Relaxed surfaces of FeNi (P4/mmm)

Miller indices refer to the conventional cell with roughly a = 2.5 Å, c = 3.6 Å. A slab's termination, or an adsorbate's site, needn't be the most stable one. Unless it was free, the lattice is the bulk crystal's, which may come from another functional.

A (101) slab (5 Fe and 5 Ni atoms, net moment 17.1 μB), relaxed in RPBE:
10
Lattice="2.5428 0 0 0 4.4166 0 0 0 22.4563" pbc="T T F"
Fe 0 0.06 7.084
Ni 1.271 2.261 7.118
Ni 1.271 0.716 9.14
Fe 0 2.929 9.156
Fe 0 1.489 11.228
Ni 1.271 3.697 11.228
Fe 0 0.049 13.3
Ni 1.271 2.261 13.316
Ni 1.271 0.716 15.338
Fe 0 2.918 15.372

A (101) slab with H added as an adsorbate (20 Fe, 1 H and 20 Ni atoms, net moment 68.5 μB), relaxed in RPBE with the first 24 atoms held:
41
Lattice="5.0855 4.4166 0 -5.0855 4.4166 0 0 0 22.4563" pbc="T T F"
Fe 0 0.06 5.834
Fe -2.543 4.476 5.834
Fe 0 4.476 5.834
Fe 2.543 4.476 5.834
Ni -1.271 2.261 5.868
Ni 1.271 2.261 5.868
Ni -1.271 6.678 5.868
Ni 1.271 6.678 5.868
Fe -2.543 2.929 7.906
Fe 0 2.929 7.906
Fe 2.543 2.929 7.906
Ni -3.814 5.133 7.89
Ni -1.271 5.133 7.89
Ni 1.271 5.133 7.89
Ni 3.814 5.133 7.89
Fe 0 7.345 7.906
Fe 0 1.489 9.978
Ni -3.814 3.697 9.978
Ni -1.271 3.697 9.978
Ni 1.271 3.697 9.978
Ni 3.814 3.697 9.978
Fe -2.543 5.905 9.978
Fe 0 5.905 9.978
Fe 2.543 5.905 9.978
Fe -0.004 0.037 12.058
Ni -1.271 2.245 12.051
Ni 1.267 2.256 12.066
Fe -2.543 4.458 12.057
Fe 0.001 4.458 12.057
Fe 2.547 4.454 12.058
Ni -1.271 6.67 12.058
Ni 1.276 6.673 12.066
Fe -2.524 2.931 14.134
Fe -0.019 2.931 14.134
Fe 2.538 2.933 14.104
Ni -3.798 5.131 14.087
Ni 1.256 5.131 14.087
Ni 3.814 5.14 14.132
Ni -1.271 5.164 14.089
Fe 0.005 7.35 14.104
H -1.271 2.104 15.151

A (101) slab with S added as an adsorbate (20 Fe, 20 Ni and 1 S atoms, net moment 68.2 μB), relaxed in RPBE with the first 24 atoms held:
41
Lattice="5.0855 4.4166 0 -5.0855 4.4166 0 0 0 22.4563" pbc="T T F"
Fe 0 0.06 5.834
Fe -2.543 4.476 5.834
Fe 0 4.476 5.834
Fe 2.543 4.476 5.834
Ni -1.271 2.261 5.868
Ni 1.271 2.261 5.868
Ni -1.271 6.678 5.868
Ni 1.271 6.678 5.868
Fe -2.543 2.929 7.906
Fe 0 2.929 7.906
Fe 2.543 2.929 7.906
Ni -3.814 5.133 7.89
Ni -1.271 5.133 7.89
Ni 1.271 5.133 7.89
Ni 3.814 5.133 7.89
Fe 0 7.345 7.906
Fe 0 1.489 9.978
Ni -3.814 3.697 9.978
Ni -1.271 3.697 9.978
Ni 1.271 3.697 9.978
Ni 3.814 3.697 9.978
Fe -2.543 5.905 9.978
Fe 0 5.905 9.978
Fe 2.543 5.905 9.978
Fe -0.002 0.042 12.041
Fe 2.545 4.459 12.041
Ni -1.271 2.264 12.073
Ni 1.27 2.253 12.066
Fe -2.54 4.453 12.056
Fe -0.002 4.453 12.056
Ni -1.271 6.657 12.065
Ni 1.272 6.67 12.066
Fe 2.534 2.922 14.101
Ni -3.823 5.121 14.075
Ni 1.28 5.121 14.075
Ni 3.814 5.101 14.069
Ni -1.271 5.201 14.136
Fe 0.009 7.339 14.101
Fe -2.562 2.88 14.175
Fe 0.019 2.88 14.175
S -1.271 3.76 15.79

A (101) slab (20 Fe and 20 Ni atoms, net moment 68.9 μB), relaxed in RPBE with the first 24 atoms held:
40
Lattice="5.0855 4.4166 0 -5.0855 4.4166 0 0 0 22.4563" pbc="T T F"
Fe 0 0.06 5.834
Fe -2.543 4.476 5.834
Fe 0 4.476 5.834
Fe 2.543 4.476 5.834
Ni -1.271 2.261 5.868
Ni 1.271 2.261 5.868
Ni -1.271 6.678 5.868
Ni 1.271 6.678 5.868
Fe -2.543 2.929 7.906
Fe 0 2.929 7.906
Fe 2.543 2.929 7.906
Ni -3.814 5.133 7.89
Ni -1.271 5.133 7.89
Ni 1.271 5.133 7.89
Ni 3.814 5.133 7.89
Fe 0 7.345 7.906
Fe 0 1.489 9.978
Ni -3.814 3.697 9.978
Ni -1.271 3.697 9.978
Ni 1.271 3.697 9.978
Ni 3.814 3.697 9.978
Fe -2.543 5.905 9.978
Fe 0 5.905 9.978
Fe 2.543 5.905 9.978
Fe 0 0.044 12.051
Ni -1.271 2.256 12.068
Ni 1.271 2.256 12.068
Fe -2.543 4.46 12.052
Fe 0 4.46 12.052
Fe 2.543 4.461 12.051
Ni -1.271 6.672 12.067
Ni 1.271 6.673 12.068
Fe -2.541 2.914 14.127
Fe -0.001 2.914 14.127
Fe 2.542 2.915 14.125
Ni -3.813 5.129 14.093
Ni -1.271 5.13 14.094
Ni 1.271 5.129 14.093
Ni 3.814 5.129 14.093
Fe 0 7.332 14.125
